Relaxed structures: Fm-3m TaC(100) on Pm-3m CuAu3(100)

8 cells of TaC(100) on 5 of CuAu3(100), with [010] along [012]; the film is strained by +0.4% and +0.4% in the plane and +0.1% along its normal. The learned potential PET-MAD placed the film on the substrate, for up to three pairs of terminations. DFT then relaxed up to 6 Å on each side of the interface, with the rest of the substrate held and the rest of the film rigid, and the same atoms of each slab alone.

The strained slab of Fm-3m TaC(100) alone (48 C and 48 Ta atoms), relaxed in r2SCAN+rVV10:
96
Lattice="3.9988 7.9975 0 -7.9975 3.9988 0 0 0 25.6" pbc="T T F"
C -2.984 3.967 7.185
C 0.006 4.964 7.185
C -6.994 5.966 7.184
C -3.983 6.97 7.184
C -0.996 7.966 7.184
C 2.015 8.969 7.184
C -4.983 9.965 7.185
C -1.993 10.962 7.185
Ta -4.989 4.97 7.349
Ta 1.009 6.97 7.349
Ta -0.989 2.966 7.378
Ta -1.99 5.969 7.371
Ta -5.987 7.963 7.358
Ta -2.988 8.964 7.378
Ta 0.011 9.962 7.358
Ta -3.989 11.967 7.371
C -0.989 2.967 9.435
C -4.992 4.978 9.427
C -1.989 5.968 9.433
C 1.006 6.977 9.427
C -5.984 7.957 9.432
C -2.989 8.965 9.435
C 0.014 9.956 9.432
C -3.989 11.966 9.433
Ta -5.931 3.007 9.483
Ta -3.058 3.966 9.483
Ta 0.067 5.007 9.483
Ta -6.927 5.965 9.495
Ta 2.94 5.966 9.483
Ta -4.036 6.928 9.495
Ta -0.929 7.965 9.495
Ta 1.963 8.928 9.495
Ta -3.999 2.009 11.636
Ta -1.004 3.003 11.639
Ta 1.999 4.009 11.636
Ta -4.981 4.936 11.637
Ta -1.977 5.941 11.64
Ta 1.017 6.935 11.637
Ta -3.004 9.001 11.639
Ta -3.976 11.939 11.64
C -2.978 3.975 11.695
C -0.001 4.961 11.695
C -7.002 5.976 11.691
C -3.98 6.973 11.691
C -1.003 7.976 11.691
C 2.018 8.973 11.691
C -4.977 9.973 11.695
C -2.001 10.959 11.695
C -0.991 2.972 13.909
Ta -2.99 3.971 13.909
C -4.99 4.971 13.909
Ta 0.009 4.971 13.909
Ta -6.989 5.971 13.909
C -1.991 5.971 13.909
Ta -3.99 6.971 13.909
C 1.009 6.971 13.909
C -5.989 7.97 13.909
Ta -0.991 7.97 13.909
C -2.99 8.97 13.909
Ta 2.008 8.97 13.909
Ta -4.99 9.97 13.909
C 0.009 9.97 13.909
Ta -1.99 10.969 13.909
C -3.99 11.969 13.909
Ta -0.991 2.972 16.079
Ta -4.99 4.971 16.079
Ta -1.991 5.971 16.079
Ta 1.008 6.97 16.079
Ta -5.989 7.97 16.079
Ta -2.99 8.97 16.079
Ta 0.009 9.97 16.079
Ta -3.99 11.969 16.079
C -2.991 3.972 16.156
C 0.009 4.972 16.156
C -6.989 5.971 16.156
C -3.99 6.971 16.156
C -0.991 7.971 16.156
C 2.008 8.97 16.156
C -4.99 9.97 16.156
C -1.991 10.97 16.156
Ta -2.987 3.976 18.212
Ta 0.013 4.975 18.212
Ta -6.985 5.975 18.212
Ta -3.986 6.975 18.212
Ta -0.987 7.974 18.212
Ta 2.012 8.974 18.212
Ta -4.986 9.974 18.212
Ta -1.987 10.974 18.212
C -0.987 2.974 18.432
C -4.986 4.973 18.432
C -1.987 5.973 18.432
C 1.012 6.972 18.432
C -5.986 7.972 18.432
C -2.987 8.972 18.432
C 0.013 9.971 18.432
C -3.986 11.971 18.432

The interface (45 Au, 48 C, 15 Cu and 48 Ta atoms), relaxed in r2SCAN+rVV10:
156
Lattice="3.9988 7.9975 0 -7.9975 3.9988 0 0 0 38.4" pbc="T T F"
Au -1.997 1.996 7.304
Au -5.996 5.995 7.304
Au -1.997 5.995 7.304
Au 2.002 5.995 7.304
Au -1.997 9.993 7.304
Cu 0.001 0.002 7.534
Cu -3.998 4 7.534
Cu 0.001 4 7.534
Cu -3.998 7.999 7.534
Cu 0.001 7.999 7.534
Au -4 2 9.362
Au -0.002 2 9.362
Au -5.999 4 9.363
Au -2 4 9.363
Au 1.999 4 9.363
Au -4 5.999 9.362
Au -0.002 5.999 9.362
Au -2 7.998 9.363
Au 1.999 7.998 9.363
Au -4 9.997 9.362
Cu -0.005 0.002 11.363
Au -1.999 2 11.382
Cu -4.003 4.001 11.363
Cu -0.005 4.001 11.363
Au -5.998 5.999 11.382
Au -1.999 5.999 11.382
Au 2 5.999 11.382
Cu -4.003 7.999 11.363
Cu -0.005 7.999 11.363
Au -1.999 9.997 11.382
Au 0.015 2.022 13.382
Au -5.999 3.997 13.358
Au -2.028 4.015 13.383
Au -3.978 6.013 13.431
Au -0.002 5.992 13.359
Au -5.989 7.975 13.429
Au -2.006 8.02 13.424
Au 2.017 7.987 13.385
Au -4.025 9.993 13.421
Au -0.014 9.976 13.388
Au -1.99 2.003 15.323
Cu -3.99 4.016 15.425
Cu 0.008 3.986 15.428
Au -5.988 5.876 15.439
Au -1.892 6.022 15.443
Au 1.883 5.993 15.435
Cu -3.993 8.005 15.397
Cu -0.017 8.011 15.433
Cu 3.983 7.987 15.437
Au -2.026 10.099 15.437
Au -3.976 2.079 17.34
Au -0.026 1.929 17.375
Au -1.927 3.979 17.363
Au -3.953 6.003 17.377
Au -5.995 7.949 17.356
Au 1.92 8.027 17.36
Au -2.011 8.056 17.398
Au -4.06 9.992 17.387
Au -6.004 3.991 17.698
Au -0.003 5.999 17.698
Ta -0.012 0.891 20.034
C -1.992 1.903 20.042
C 1.024 2.908 20.005
C -5.974 3.893 19.969
C -2.988 4.888 20.006
C 0.024 5.892 19.968
Ta -2.014 6.886 20.027
C 3.016 6.886 20.003
C -3.992 7.901 20.047
C -0.977 8.901 20.005
Ta -3.953 2.906 20.114
Ta -0.975 3.866 20.079
Ta 2.047 4.907 20.113
Ta -4.992 5.928 20.075
Ta 1.009 7.925 20.077
Ta -2.972 9.863 20.076
C 0.014 0.897 22.184
Ta 0.978 2.817 22.246
C -3.985 2.898 22.218
Ta -6.057 3.933 22.236
C -0.983 3.897 22.206
C 2.013 4.897 22.218
Ta -2.947 4.973 22.247
C -4.982 5.895 22.207
Ta -0.06 5.934 22.235
C -1.984 6.894 22.181
Ta 3.051 6.974 22.248
C 1.017 7.894 22.208
Ta -1.019 8.815 22.245
C -2.981 9.894 22.206
Ta -1.911 1.859 22.255
Ta -3.907 7.856 22.253
Ta 0.014 0.888 24.428
Ta -3.983 2.906 24.393
Ta -0.975 3.89 24.412
Ta 2.018 4.904 24.393
Ta -4.993 5.904 24.414
Ta -1.986 6.887 24.428
Ta 1.004 7.899 24.413
Ta -2.977 9.885 24.412
C -1.999 1.904 24.474
C 1.022 2.908 24.466
C -5.973 3.891 24.454
C -2.989 4.881 24.467
C 0.025 5.889 24.453
C 3.009 6.882 24.466
C -3.998 7.901 24.474
C -0.978 8.907 24.466
C 0.015 0.897 26.691
Ta -1.984 1.897 26.691
C -3.984 2.897 26.691
Ta 1.015 2.896 26.691
Ta -5.983 3.896 26.691
C -0.984 3.896 26.691
Ta -2.984 4.896 26.691
C 2.015 4.896 26.691
C -4.983 5.896 26.691
Ta 0.015 5.896 26.691
C -1.984 6.895 26.691
Ta 3.014 6.895 26.691
Ta -3.984 7.895 26.691
C 1.015 7.895 26.691
Ta -0.985 8.895 26.691
C -2.984 9.894 26.691
Ta 0.015 0.897 28.861
C -1.985 1.897 28.938
Ta -3.984 2.896 28.861
C 1.015 2.897 28.938
C -5.983 3.897 28.938
Ta -0.985 3.896 28.861
C -2.984 4.896 28.938
Ta 2.014 4.896 28.861
Ta -4.983 5.896 28.861
C 0.015 5.896 28.938
Ta -1.984 6.895 28.861
C 3.014 6.896 28.938
C -3.984 7.896 28.938
Ta 1.015 7.895 28.861
C -0.985 8.895 28.938
Ta -2.984 9.894 28.861
Ta -1.981 1.901 30.994
Ta 1.019 2.901 30.994
Ta -5.979 3.901 30.994
Ta -2.98 4.9 30.994
Ta 0.019 5.9 30.994
Ta 3.018 6.899 30.994
Ta -3.98 7.899 30.994
Ta -0.981 8.899 30.994
C 0.019 0.899 31.214
C -3.98 2.898 31.214
C -0.981 3.898 31.214
C 2.018 4.898 31.214
C -4.98 5.897 31.214
C -1.981 6.897 31.214
C 1.018 7.897 31.214
C -2.98 9.896 31.214
